Relaxed surfaces of Mg2Si (Pnma)

Miller indices refer to the conventional cell with roughly a = 7.0 Å, b = 4.2 Å, c = 8.0 Å. A slab's termination, or an adsorbate's site, needn't be the most stable one. Unless it was free, the lattice is the bulk crystal's, which may come from another functional.

A (100) slab with Mg2 beyond the crystal's formula (Mg26Si12), relaxed in r2SCAN:
38
Lattice="7.9896 0 0 0 8.3941 0 0 0 25.2546" pbc="T T F"
Mg 1.255 1.055 7.562
Mg 6.526 3.095 8.102
Mg 6.521 7.411 8.11
Mg 3.508 3.163 8.227
Mg 3.502 7.344 8.234
Si 5.038 5.249 8.876
Si 4.994 1.058 9.006
Si 1.04 3.15 9.188
Si 1.027 7.363 9.183
Mg 7.542 5.254 9.917
Mg 7.497 1.057 10.07
Mg 2.653 1.057 10.617
Mg 2.69 5.244 10.558
Mg 5.368 3.179 11.133
Mg 5.38 7.302 11.112
Mg 0.487 3.16 11.903
Mg 0.475 7.345 11.924
Si 3.032 7.324 12.526
Si 3.021 3.152 12.609
Si 7.016 5.242 12.646
Si 7.027 1.07 12.729
Mg 4.47 1.049 13.331
Mg 4.481 5.234 13.351
Mg 1.385 1.092 14.142
Mg 1.374 5.215 14.121
Mg 6.648 7.337 14.638
Mg 6.685 3.15 14.696
Mg 3.502 7.337 15.184
Mg 3.547 3.141 15.338
Si 5.022 1.031 16.071
Si 5.035 5.244 16.066
Si 0.999 7.336 16.248
Si 1.044 3.145 16.379
Mg 7.497 1.05 17.021
Mg 7.503 5.231 17.028
Mg 2.526 0.983 17.144
Mg 2.531 5.299 17.153
Mg 5.25 7.34 17.693

A (100) slab with Mg2 beyond the crystal's formula (Mg26Si12), relaxed in r2SCAN:
38
Lattice="4.1971 0 0 0 15.9791 0 0 0 25.2546" pbc="T T F"
Mg 3.148 1.36 7.434
Mg 1.049 3.546 8.086
Mg 1.049 6.564 8.099
Mg 1.049 14.457 8.123
Mg 1.049 11.445 8.308
Si 3.148 5.033 8.945
Si 3.148 12.987 8.954
Si 1.049 0.996 9.109
Si 1.049 9.012 9.173
Mg 3.148 7.571 9.951
Mg 3.148 15.461 10.034
Mg 3.148 2.73 10.612
Mg 3.148 10.597 10.556
Mg 1.049 5.384 11.11
Mg 1.049 13.356 11.163
Mg 1.049 0.47 11.909
Mg 1.049 8.482 11.857
Si 1.049 3.014 12.544
Si 1.049 11.011 12.577
Si 3.148 7.027 12.651
Si 3.148 14.991 12.742
Mg 3.148 4.497 13.358
Mg 3.148 12.441 13.368
Mg 3.148 1.38 14.146
Mg 3.148 9.363 14.101
Mg 1.049 6.624 14.66
Mg 1.049 14.696 14.68
Mg 1.049 3.567 15.27
Mg 1.049 11.468 15.254
Si 3.148 5.011 16.022
Si 3.148 13.003 16.165
Si 1.049 1.042 16.326
Si 1.049 8.99 16.317
Mg 3.148 7.445 16.924
Mg 3.148 2.584 17.133
Mg 3.148 10.461 17.172
Mg 3.148 15.532 17.17
Mg 1.049 13.302 17.851

A (100) slab with Mg24 beyond the crystal's formula (Mg40Si8), relaxed in r2SCAN:
48
Lattice="7.9896 0 0 0 8.3941 0 0 0 30.2664" pbc="T T F"
Mg 4.731 7.347 8.111
Mg 2.738 1.638 8.436
Mg 2.733 4.668 8.436
Mg 5.452 3.151 8.755
Mg 7.293 0.443 9.013
Mg 7.298 5.857 8.997
Mg 0.369 3.151 9.423
Mg 2.096 7.348 9.532
Mg 4.625 0.806 10.617
Mg 4.626 5.492 10.618
Mg 1.196 1.021 11.577
Mg 1.189 5.277 11.572
Mg 6.488 3.148 11.976
Mg 6.57 7.348 12.053
Mg 3.453 3.149 12.236
Mg 3.454 7.345 12.629
Si 4.95 1.071 13.335
Si 0.979 3.145 13.33
Si 4.941 5.222 13.333
Si 0.947 7.349 13.416
Mg 7.467 1.067 14.19
Mg 7.46 5.229 14.171
Mg 2.67 5.202 14.914
Mg 2.708 1.082 14.965
Mg 5.282 3.115 15.302
Mg 5.32 7.389 15.352
Mg 0.522 3.13 16.076
Mg 0.529 7.362 16.096
Si 7.01 1.053 16.937
Si 3.04 3.126 16.932
Si 7.043 5.242 16.85
Si 3.049 7.369 16.933
Mg 4.536 5.246 17.637
Mg 4.536 1.048 18.03
Mg 1.42 5.243 18.213
Mg 1.502 1.049 18.29
Mg 6.794 3.176 18.689
Mg 6.801 7.315 18.695
Mg 3.365 3.391 19.649
Mg 3.363 7.099 19.648
Mg 5.893 5.243 20.734
Mg 7.62 1.046 20.843
Mg 0.696 3.754 21.253
Mg 0.691 6.734 21.27
Mg 2.537 1.046 21.511
Mg 5.252 2.559 21.831
Mg 5.256 7.923 21.831
Mg 3.259 5.244 22.155
